Relaxed structures from a DFT study of an N dangling bond (backed by two Si) near the interface of Si3N4 on Si(001)

They can include metastable forms and reference structures, such as a clean host or a free molecule. Learned potentials proposed many of the starting structures, and made any amorphous part.

A reaction's end (H19N72Si163, net moment 1 μB), relaxed in r2SCAN under constraints:
254
Lattice="11.5491 0 0 0 11.5491 0 0.5542 0.4135 28.1478" pbc="T T T"
N 6.897 3.526 0.034
Si 6.559 8.945 0.017
N 11.438 5.004 0.137
N 6.572 10.634 0.129
H 0.09 5.994 0.23
N 4.057 3.923 0.471
N 4.166 0.218 0.579
Si 9.741 0.433 0.795
Si 9.717 8.46 0.945
Si 9.932 4.55 0.962
Si 2.505 3.437 1.143
Si 5.661 3.794 1.202
Si 2.559 11.51 1.236
Si 2.819 7.714 1.324
Si 5.656 11.407 1.408
Si 5.216 7.83 1.535
Si 9.973 2.358 2.221
Si 2.134 5.652 2.342
Si 9.769 6.385 2.379
Si 5.89 5.805 2.501
Si 9.643 10.174 2.496
Si 6.004 1.913 2.574
Si 2.172 9.624 2.581
Si 2.28 1.796 2.716
Si 5.72 9.666 2.928
Si 8.043 2.155 3.727
Si 0.19 6.043 3.692
Si 0.211 2.141 3.788
Si 7.875 6.047 3.769
Si 0.107 9.872 3.77
Si 3.974 5.765 3.886
Si 7.824 9.847 3.955
Si 4.16 1.924 4.057
Si 3.846 9.731 4.223
Si 0.184 4.104 5.115
Si 7.931 4.076 5.118
Si 0.168 7.914 5.146
Si 0.167 0.218 5.198
Si 7.898 0.267 5.231
Si 7.855 7.881 5.245
Si 4.051 3.923 5.303
Si 3.958 7.69 5.32
Si 4.012 0.115 5.499
Si 9.829 4.055 6.519
Si 9.812 0.175 6.604
Si 2.067 4.027 6.565
Si 6.024 4.027 6.563
Si 2.025 7.843 6.612
Si 5.934 7.836 6.604
Si 9.81 7.856 6.555
Si 2.016 0.199 6.688
Si 6.017 0.181 6.689
Si 9.811 2.147 7.921
Si 9.811 5.946 7.94
Si 2.038 2.15 7.987
Si 5.977 2.143 7.983
Si 2.055 5.928 7.961
Si 5.967 5.926 7.963
Si 2.069 9.765 7.975
Si 5.974 9.752 7.979
Si 9.807 9.767 7.955
Si 7.908 2.149 9.319
Si 4.008 2.154 9.295
Si 7.887 5.948 9.316
Si 11.71 5.933 9.338
Si 4.008 5.957 9.287
Si 7.885 9.736 9.344
Si 4.019 9.771 9.306
Si 11.685 2.15 9.351
Si 11.716 9.743 9.353
Si 4.014 0.184 10.592
Si 7.888 0.181 10.604
Si 11.715 0.175 10.626
Si 3.995 4.069 10.68
Si 7.876 4.064 10.717
Si 11.713 4.061 10.742
Si 4.012 7.846 10.699
Si 7.87 7.819 10.744
Si 11.727 7.819 10.748
Si 5.945 0.223 11.921
Si 2.102 0.205 11.956
Si 5.91 4.087 12.044
Si 9.796 11.671 11.967
Si 2.109 4.082 12.097
Si 9.794 4.073 12.093
Si 2.118 7.831 12.123
Si 5.914 7.829 12.102
Si 9.796 7.784 12.111
Si 2.143 2.104 13.348
Si 5.875 2.126 13.31
Si 9.802 2.059 13.265
Si 2.071 9.858 13.329
Si 5.971 9.87 13.276
Si 9.793 9.76 13.356
Si 2.138 5.933 13.602
Si 5.875 5.914 13.561
Si 9.799 5.919 13.595
Si 7.846 2.021 14.527
Si 11.726 2.026 14.592
Si 4.041 10.023 14.577
Si 7.855 9.739 14.677
Si 11.707 9.784 14.716
Si 4.019 2.198 14.792
Si 7.805 5.847 14.921
Si 11.761 5.928 14.989
Si 4.021 5.926 15.12
Si 7.851 11.72 15.921
Si 4.116 8.221 15.976
Si 11.636 11.733 16.021
Si 4.007 0.285 16.126
Si 7.862 3.742 16.074
Si 11.716 3.794 16.093
Si 7.767 7.868 16.146
Si 11.838 7.985 16.244
Si 3.988 3.807 16.58
H 9.612 9.802 17.092
Si 9.681 0.691 17.287
Si 9.796 3.161 17.279
Si 9.739 8.318 17.3
Si 2.358 8.685 17.405
Si 6.026 11.701 17.389
Si 1.986 11.796 17.414
Si 5.901 8.525 17.472
Si 6.167 3.217 17.644
Si 1.797 3.312 17.741
N 6.071 10.132 18.175
N 2.106 10.253 18.258
N 6.28 1.549 18.447
N 1.618 1.647 18.489
N 2.765 7.428 18.538
N 5.643 7.37 18.738
H 6.381 6.676 18.828
N 9.805 4.002 18.858
N 6.644 4.337 18.932
N 1.328 4.527 18.933
H 11.582 7.179 18.884
H 6.781 10.097 18.918
N 4.01 5.088 19.427
Si 4.168 6.822 19.415
N 11.127 9.915 19.427
Si 9.926 11.184 19.414
Si 1.349 7.324 19.536
Si 9.815 8.744 19.6
Si 8.225 4.071 19.656
Si 11.324 4.249 19.771
Si 1.24 10.155 19.801
Si 0.784 1.388 20.083
N 8.741 10.106 20.114
N 10.673 0.89 20.236
Si 6.428 1.684 20.215
Si 5.366 4.3 20.189
Si 2.464 4.877 20.272
H 10.064 1.647 20.533
N 1.626 8.726 20.534
N 7.834 2.621 20.592
N 5.116 2.698 20.692
N 0.51 2.952 20.684
N 1.743 6.324 20.809
N 1.597 11.54 20.813
H 4.007 10.24 20.87
N 9.288 7.782 20.951
N 8.392 5.053 21.062
H 6.113 8.623 21.084
N 4.147 7.165 21.182
N 10.94 5.088 21.257
N 6.013 0.559 21.503
Si 2.567 7.719 21.533
H 6.519 5.789 21.609
Si 8.35 9.228 21.591
N 5.776 5.103 21.659
Si 9.579 6.178 21.66
N 6.626 9.22 21.732
N 3.097 4.355 21.809
N 3.999 10.393 21.88
Si 8.325 3.588 21.972
Si 11.261 3.534 22.102
Si 4.904 1.794 22.156
Si 4.279 5.695 22.227
Si 2.667 11.47 22.238
N 9.796 2.746 22.345
Si 5.705 10.571 22.288
N 3.2 1.563 22.362
H 11.625 8.741 22.518
Si 2.517 3.087 22.848
H 11.043 11.565 22.806
N 11.315 7.939 23.054
N 2.387 8.095 23.101
N 0.846 2.941 23.212
N 8.978 9.56 23.213
N 9.184 6.492 23.362
N 8.022 3.823 23.681
H 10.666 4.671 23.728
N 5.459 2.036 23.817
Si 9.819 8.092 23.807
N 2.105 10.838 23.81
N 10.903 11.517 23.815
N 8.228 0.943 23.851
Si 9.122 2.411 23.881
H 11.361 5.017 23.857
N 4.222 5.929 23.923
Si 1.118 7.336 23.94
N 6.052 10.821 24.002
N 1.345 5.738 24.088
Si 9.239 11.084 24.166
H 4.416 7.905 24.264
Si 2.644 9.229 24.311
Si 6.598 0.88 24.439
N 3.094 3.518 24.381
Si 8.386 5.354 24.447
Si 2.754 5.203 24.732
N 4.288 8.818 24.696
Si 0.81 11.535 24.774
Si 12 2.738 24.851
N 7.029 6.294 24.9
Si 5.482 5.629 25.02
N 10.277 2.488 25.069
Si 4.475 2.799 25.067
N 1.406 8.409 25.323
Si 5.545 9.763 25.277
N 10.091 8.39 25.542
N 1.299 1.468 25.551
N 5.26 4.125 25.806
N 8.817 10.833 25.85
N 11.946 4.017 25.972
N 9.123 4.914 25.98
N 11.897 10.695 26.144
N 6.592 1.002 26.191
Si 10.296 3.726 26.219
Si 11.667 9.012 26.238
N 3.937 1.723 26.318
N 6.984 8.833 26.287
Si 8.823 9.217 26.339
Si 6.76 7.063 26.446
N 2.818 5.308 26.498
N 4.77 10.569 26.539
N 5.185 6.513 26.587
Si 2.317 1.706 26.939
Si 5.049 0.63 26.996
H 4.011 10.053 26.963
Si 8.015 11.926 27.02
Si 4.44 5.047 27.065
Si 1.43 4.552 27.168
H 10.112 3.271 27.607
Si 8.6 5.087 27.647
N 7.785 6.575 27.699
Si 12.019 11.046 27.814
N 9.047 1.295 27.926
N 2.08 3.159 27.965
H 2.982 8.314 28.046
N 11.611 9.225 28.023
N 2.049 11.866 28.003
H 7.779 2.969 28.116
H 8.384 7.304 28.073
N 8.846 8.998 28.057

A reaction's end (H19N72Si163, net moment 1 μB), relaxed in r2SCAN:
254
Lattice="11.5491 0 0 0 11.5491 0 0.5542 0.4135 28.1478" pbc="T T T"
N 6.898 3.518 0.01
Si 6.574 8.935 0.016
N 11.433 4.996 0.096
N 6.587 10.625 0.127
H 0.101 5.98 0.214
N 4.061 3.923 0.459
N 4.18 0.21 0.577
Si 9.746 0.431 0.792
Si 9.937 4.538 0.943
Si 9.727 8.448 0.951
Si 2.505 3.442 1.131
Si 5.671 3.788 1.186
Si 2.573 11.505 1.238
Si 2.827 7.713 1.323
Si 5.67 11.399 1.406
Si 5.226 7.824 1.53
Si 9.981 2.354 2.212
Si 2.138 5.65 2.337
Si 9.777 6.368 2.366
Si 5.897 5.796 2.493
Si 9.647 10.174 2.489
Si 6.012 1.91 2.565
Si 2.179 9.621 2.583
Si 2.285 1.798 2.706
Si 5.728 9.659 2.926
Si 8.05 2.153 3.72
Si 0.193 6.039 3.689
Si 0.216 2.139 3.782
Si 7.882 6.04 3.762
Si 0.11 9.869 3.767
Si 3.979 5.76 3.879
Si 4.166 1.924 4.049
Si 7.832 9.84 3.952
Si 3.854 9.727 4.221
Si 0.186 4.101 5.112
Si 7.934 4.071 5.114
Si 0.17 7.91 5.142
Si 0.169 0.216 5.193
Si 7.9 0.264 5.225
Si 7.859 7.874 5.24
Si 4.053 3.92 5.3
Si 3.961 7.685 5.317
Si 4.014 0.115 5.492
Si 9.831 4.053 6.517
Si 9.813 0.175 6.6
Si 2.068 4.024 6.562
Si 6.026 4.026 6.561
Si 2.026 7.84 6.608
Si 5.937 7.832 6.6
Si 9.811 7.853 6.552
Si 2.018 0.198 6.684
Si 6.019 0.18 6.685
Si 9.809 2.146 7.919
Si 9.81 5.944 7.94
Si 2.037 2.147 7.986
Si 5.976 2.141 7.981
Si 2.055 5.926 7.96
Si 5.967 5.924 7.963
Si 2.067 9.764 7.971
Si 5.973 9.751 7.974
Si 9.805 9.765 7.951
Si 7.906 2.148 9.32
Si 11.683 2.149 9.349
Si 4.006 2.153 9.295
Si 7.886 5.947 9.318
Si 11.708 5.932 9.338
Si 4.007 5.956 9.287
Si 7.883 9.736 9.341
Si 11.713 9.742 9.349
Si 4.017 9.77 9.302
Si 4.009 0.182 10.591
Si 7.882 0.18 10.605
Si 11.709 0.173 10.624
Si 3.991 4.069 10.682
Si 7.872 4.063 10.72
Si 11.709 4.059 10.742
Si 4.008 7.847 10.699
Si 7.866 7.821 10.745
Si 11.722 7.819 10.746
Si 5.937 0.221 11.922
Si 2.096 0.204 11.954
Si 5.905 4.088 12.049
Si 9.79 11.67 11.967
Si 2.102 4.083 12.097
Si 9.79 4.073 12.096
Si 2.112 7.833 12.123
Si 5.907 7.831 12.103
Si 9.792 7.787 12.112
Si 2.133 2.104 13.346
Si 5.866 2.124 13.312
Si 9.794 2.057 13.267
Si 2.06 9.859 13.329
Si 5.96 9.872 13.282
Si 9.789 9.763 13.36
Si 2.127 5.936 13.603
Si 5.867 5.919 13.564
Si 9.792 5.922 13.596
Si 7.837 2.017 14.53
Si 11.719 2.029 14.594
Si 4.026 10.027 14.582
Si 7.848 9.74 14.681
Si 11.702 9.791 14.725
Si 4.006 2.2 14.793
Si 7.798 5.849 14.924
Si 11.752 5.933 14.994
Si 4.008 5.929 15.121
Si 7.851 11.718 15.928
Si 4.096 8.225 15.981
Si 11.628 11.743 16.032
Si 3.987 0.29 16.131
Si 7.849 3.742 16.07
Si 11.698 3.798 16.091
Si 7.76 7.871 16.151
Si 11.827 7.992 16.254
Si 3.965 3.811 16.577
H 9.607 9.821 17.085
Si 9.677 0.698 17.305
Si 9.779 3.16 17.281
Si 9.728 8.339 17.31
Si 1.969 0.268 17.444
Si 2.344 8.699 17.422
Si 6.011 11.696 17.383
Si 5.885 8.52 17.471
Si 6.144 3.22 17.632
Si 1.772 3.329 17.749
N 6.054 10.128 18.174
N 2.094 10.268 18.278
N 6.257 1.548 18.432
N 1.597 1.672 18.516
N 2.746 7.441 18.556
N 5.622 7.353 18.724
N 9.781 3.999 18.849
H 6.356 6.655 18.808
N 6.615 4.34 18.92
N 1.298 4.549 18.923
H 11.565 7.209 18.909
H 6.756 10.098 18.924
N 3.98 5.078 19.439
Si 4.149 6.81 19.412
N 11.12 9.947 19.455
Si 9.929 11.237 19.46
Si 8.202 4.072 19.638
Si 1.331 7.336 19.559
Si 9.803 8.786 19.607
Si 11.296 4.254 19.785
Si 1.232 10.182 19.826
Si 0.771 1.453 20.137
N 8.737 10.15 20.139
Si 6.417 1.679 20.197
Si 5.344 4.287 20.182
N 10.671 0.945 20.265
Si 2.421 4.861 20.285
N 7.806 2.623 20.564
N 1.621 8.745 20.56
N 5.098 2.684 20.682
H 10.133 1.609 20.848
N 0.515 3.027 20.75
N 1.748 6.336 20.827
N 1.597 11.567 20.836
N 9.263 7.808 20.947
H 4.011 10.223 20.873
N 8.364 5.048 21.052
H 6.099 8.589 21.127
N 10.911 5.171 21.189
N 4.158 7.166 21.182
N 6.023 0.553 21.497
Si 2.584 7.731 21.531
H 6.527 5.739 21.612
Si 9.553 6.189 21.623
Si 8.339 9.242 21.595
N 5.76 5.081 21.658
N 6.62 9.215 21.739
N 3.082 4.356 21.822
Si 8.34 3.561 21.941
N 4.001 10.379 21.882
Si 4.926 1.788 22.155
Si 11.212 3.685 22.242
Si 4.273 5.686 22.213
Si 2.678 11.468 22.238
N 9.796 2.676 22.269
Si 5.707 10.57 22.286
N 3.235 1.544 22.373
H 11.617 8.735 22.456
Si 2.522 3.052 22.831
H 11.06 11.567 22.812
N 11.321 7.97 23.051
N 2.423 8.088 23.114
N 0.875 2.867 23.197
N 8.974 9.56 23.219
N 9.21 6.492 23.348
H 10.811 4.551 23.462
N 8.056 3.812 23.652
N 8.246 0.932 23.85
N 5.484 2.037 23.815
Si 9.15 2.398 23.835
Si 9.815 8.095 23.798
N 2.127 10.831 23.82
N 10.92 11.495 23.819
N 4.22 5.932 23.921
Si 1.118 7.416 23.925
H 0.56 5.188 24.006
N 6.059 10.824 24.001
N 1.387 5.778 24.063
Si 9.252 11.079 24.17
H 4.446 7.904 24.258
Si 2.685 9.237 24.32
Si 6.619 0.878 24.438
N 3.107 3.502 24.369
Si 8.421 5.338 24.417
Si 2.82 5.166 24.736
N 4.317 8.811 24.7
Si 12.016 2.702 24.824
Si 0.824 11.522 24.778
N 7.05 6.275 24.88
N 10.296 2.473 25.041
Si 5.503 5.623 25.007
Si 4.491 2.783 25.062
N 1.429 8.402 25.332
Si 5.574 9.762 25.278
N 10.108 8.382 25.537
N 1.307 1.452 25.566
N 5.259 4.123 25.794
N 11.978 4.037 25.896
N 8.835 10.827 25.855
N 9.146 4.906 25.959
N 11.914 10.682 26.148
N 6.606 0.995 26.191
Si 10.326 3.725 26.174
Si 11.677 9.005 26.248
N 3.951 1.713 26.315
N 7.003 8.825 26.278
Si 8.84 9.211 26.339
Si 6.784 7.054 26.426
N 2.827 5.316 26.481
N 4.786 10.56 26.538
N 5.205 6.509 26.569
Si 2.329 1.694 26.939
Si 5.064 0.621 26.995
H 4.048 10.031 26.981
Si 8.03 11.923 27.022
Si 1.432 4.543 27.14
Si 4.455 5.051 27.058
H 10.2 3.273 27.569
Si 8.613 5.071 27.626
N 7.803 6.564 27.679
Si 12.029 11.043 27.818
N 9.059 1.302 27.919
N 2.085 3.16 27.944
H 2.991 8.316 28.045
N 11.622 9.215 28.027
N 2.062 11.859 28.006
H 7.785 2.961 28.101
H 8.401 7.292 28.058
N 8.859 8.985 28.055

A reaction's end (H19N72Si163, net moment 1 μB), relaxed in r2SCAN:
254
Lattice="11.5491 0 0 0 11.5491 0 0.5542 0.4135 28.1478" pbc="T T T"
N 6.898 3.521 0.017
Si 6.574 8.939 0.023
N 11.433 5 0.104
N 6.586 10.628 0.135
H 0.101 5.983 0.222
N 4.06 3.927 0.467
N 4.179 0.214 0.585
Si 9.745 0.434 0.799
Si 9.936 4.542 0.95
Si 9.726 8.452 0.958
Si 2.504 3.445 1.139
Si 5.67 3.791 1.194
Si 2.572 11.508 1.245
Si 2.827 7.716 1.33
Si 5.669 11.402 1.414
Si 5.225 7.827 1.538
Si 9.981 2.358 2.219
Si 2.138 5.653 2.345
Si 9.777 6.371 2.374
Si 5.897 5.8 2.5
Si 9.646 10.177 2.496
Si 6.012 1.913 2.572
Si 2.178 9.624 2.589
Si 2.285 1.801 2.714
Si 5.728 9.663 2.933
Si 8.05 2.156 3.728
Si 0.193 6.042 3.696
Si 0.215 2.142 3.79
Si 7.882 6.043 3.769
Si 0.11 9.873 3.774
Si 3.98 5.764 3.886
Si 7.831 9.844 3.959
Si 4.165 1.927 4.056
Si 3.854 9.73 4.228
Si 0.186 4.104 5.119
Si 7.934 4.075 5.122
Si 0.17 7.914 5.149
Si 0.169 0.22 5.2
Si 7.9 0.268 5.233
Si 7.859 7.878 5.247
Si 4.054 3.923 5.308
Si 3.961 7.689 5.325
Si 4.014 0.119 5.5
Si 9.831 4.057 6.525
Si 9.813 0.178 6.608
Si 2.068 4.028 6.57
Si 6.026 4.029 6.569
Si 2.026 7.844 6.616
Si 5.937 7.835 6.608
Si 9.811 7.857 6.56
Si 2.018 0.202 6.691
Si 6.019 0.184 6.692
Si 9.809 2.149 7.927
Si 9.81 5.948 7.947
Si 5.976 2.144 7.989
Si 2.037 2.151 7.993
Si 2.055 5.93 7.967
Si 5.967 5.928 7.971
Si 2.067 9.768 7.978
Si 5.973 9.754 7.982
Si 9.805 9.769 7.959
Si 4.006 2.157 9.302
Si 7.906 2.151 9.328
Si 11.708 5.936 9.345
Si 4.007 5.96 9.295
Si 7.886 5.951 9.326
Si 7.883 9.74 9.348
Si 4.017 9.774 9.31
Si 11.683 2.152 9.356
Si 11.713 9.746 9.356
Si 4.008 0.185 10.598
Si 7.882 0.183 10.613
Si 11.709 0.177 10.631
Si 3.991 4.072 10.689
Si 7.872 4.066 10.728
Si 11.709 4.063 10.75
Si 4.008 7.851 10.706
Si 7.865 7.825 10.752
Si 11.722 7.823 10.754
Si 5.937 0.225 11.93
Si 2.096 0.208 11.961
Si 9.79 11.674 11.974
Si 2.102 4.087 12.105
Si 5.904 4.091 12.056
Si 9.79 4.077 12.103
Si 2.112 7.836 12.13
Si 5.907 7.835 12.111
Si 9.792 7.791 12.12
Si 5.865 2.127 13.32
Si 9.794 2.061 13.274
Si 2.06 9.863 13.337
Si 5.96 9.876 13.29
Si 2.133 2.108 13.354
Si 9.788 9.767 13.367
Si 2.127 5.94 13.61
Si 5.867 5.922 13.572
Si 9.792 5.926 13.604
Si 7.836 2.021 14.537
Si 11.719 2.033 14.602
Si 4.026 10.03 14.59
Si 7.848 9.744 14.688
Si 11.702 9.795 14.732
Si 4.006 2.204 14.801
Si 7.797 5.853 14.931
Si 11.751 5.937 15.002
Si 4.008 5.933 15.129
Si 7.85 11.722 15.936
Si 4.095 8.228 15.989
Si 11.627 11.747 16.039
Si 3.986 0.293 16.138
Si 7.848 3.745 16.078
Si 11.697 3.802 16.099
Si 7.76 7.874 16.159
Si 11.827 7.997 16.261
Si 3.964 3.815 16.584
H 9.608 9.825 17.093
Si 9.676 0.702 17.312
Si 9.778 3.164 17.288
Si 9.727 8.343 17.317
Si 2.343 8.702 17.43
Si 6.01 11.7 17.39
Si 1.968 0.272 17.451
Si 5.884 8.523 17.479
Si 6.143 3.223 17.639
Si 1.771 3.332 17.757
N 6.053 10.131 18.181
N 2.093 10.271 18.286
N 6.256 1.551 18.439
N 1.596 1.675 18.523
N 2.744 7.445 18.564
N 5.621 7.357 18.732
H 6.354 6.658 18.815
N 9.779 4.002 18.857
N 6.614 4.344 18.927
N 1.296 4.552 18.931
H 11.563 7.212 18.918
H 6.756 10.101 18.931
N 3.978 5.082 19.446
Si 4.147 6.814 19.419
N 11.118 9.95 19.462
Si 9.927 11.24 19.467
Si 8.2 4.075 19.645
Si 1.329 7.339 19.567
Si 9.801 8.789 19.614
Si 11.294 4.257 19.792
Si 1.23 10.185 19.834
Si 0.77 1.456 20.145
N 8.735 10.153 20.146
Si 6.415 1.682 20.204
Si 5.342 4.29 20.189
N 10.669 0.949 20.273
Si 2.42 4.865 20.292
N 7.804 2.627 20.572
N 1.618 8.748 20.567
N 5.096 2.687 20.689
N 0.513 3.03 20.758
N 1.746 6.34 20.835
N 1.595 11.57 20.844
H 10.131 1.612 20.856
H 4.01 10.229 20.88
N 9.261 7.811 20.954
N 8.362 5.051 21.059
H 6.099 8.595 21.13
N 10.909 5.174 21.196
N 4.157 7.169 21.189
N 6.021 0.556 21.504
Si 2.583 7.734 21.538
H 6.527 5.741 21.619
Si 9.551 6.192 21.63
Si 8.338 9.245 21.602
N 5.759 5.084 21.665
N 6.618 9.218 21.746
N 3.081 4.359 21.83
Si 8.338 3.564 21.948
N 4 10.383 21.889
Si 4.924 1.791 22.162
Si 11.211 3.689 22.249
Si 4.272 5.689 22.221
Si 2.676 11.472 22.246
N 9.794 2.679 22.276
Si 5.706 10.573 22.293
N 3.234 1.548 22.381
H 11.616 8.736 22.46
Si 2.521 3.055 22.839
H 11.06 11.565 22.819
N 11.32 7.973 23.058
N 2.421 8.091 23.122
N 0.874 2.872 23.205
N 8.973 9.563 23.226
N 9.208 6.496 23.355
H 10.81 4.556 23.469
N 8.055 3.815 23.659
N 5.483 2.04 23.822
Si 9.149 2.401 23.842
Si 9.814 8.099 23.804
N 2.125 10.834 23.828
N 10.919 11.498 23.826
N 8.244 0.936 23.857
N 4.219 5.935 23.928
Si 1.117 7.419 23.933
H 0.558 5.191 24.01
N 6.058 10.827 24.008
N 1.386 5.782 24.072
Si 9.251 11.082 24.177
H 4.444 7.907 24.268
Si 2.683 9.241 24.328
Si 6.618 0.881 24.445
N 3.106 3.505 24.377
Si 8.419 5.342 24.424
Si 2.819 5.17 24.744
N 4.316 8.814 24.709
Si 12.015 2.705 24.832
Si 0.823 11.525 24.786
N 7.049 6.278 24.888
N 10.294 2.476 25.048
Si 5.502 5.626 25.015
Si 4.49 2.786 25.069
N 1.427 8.405 25.34
Si 5.572 9.766 25.285
N 10.107 8.386 25.544
N 1.306 1.455 25.573
N 5.258 4.127 25.801
N 11.977 4.039 25.905
N 8.834 10.83 25.862
N 9.145 4.91 25.966
N 6.605 0.999 26.198
Si 10.324 3.728 26.181
N 11.913 10.685 26.156
N 3.95 1.717 26.322
N 7.002 8.829 26.285
Si 11.676 9.009 26.255
Si 8.839 9.214 26.346
Si 6.783 7.057 26.433
N 2.826 5.319 26.488
N 4.785 10.564 26.545
N 5.203 6.513 26.576
Si 2.328 1.698 26.946
Si 5.063 0.625 27.002
H 4.046 10.035 26.988
Si 8.029 11.927 27.029
Si 1.431 4.546 27.148
Si 4.454 5.054 27.065
H 10.195 3.276 27.576
Si 8.612 5.075 27.633
N 7.802 6.567 27.686
Si 12.028 11.045 27.825
N 9.057 1.305 27.927
N 2.084 3.163 27.951
N 11.621 9.217 28.034
N 2.061 11.863 28.013
H 7.785 2.965 28.109
H 8.399 7.294 28.066
H 2.991 8.317 28.052
N 8.858 8.988 28.062
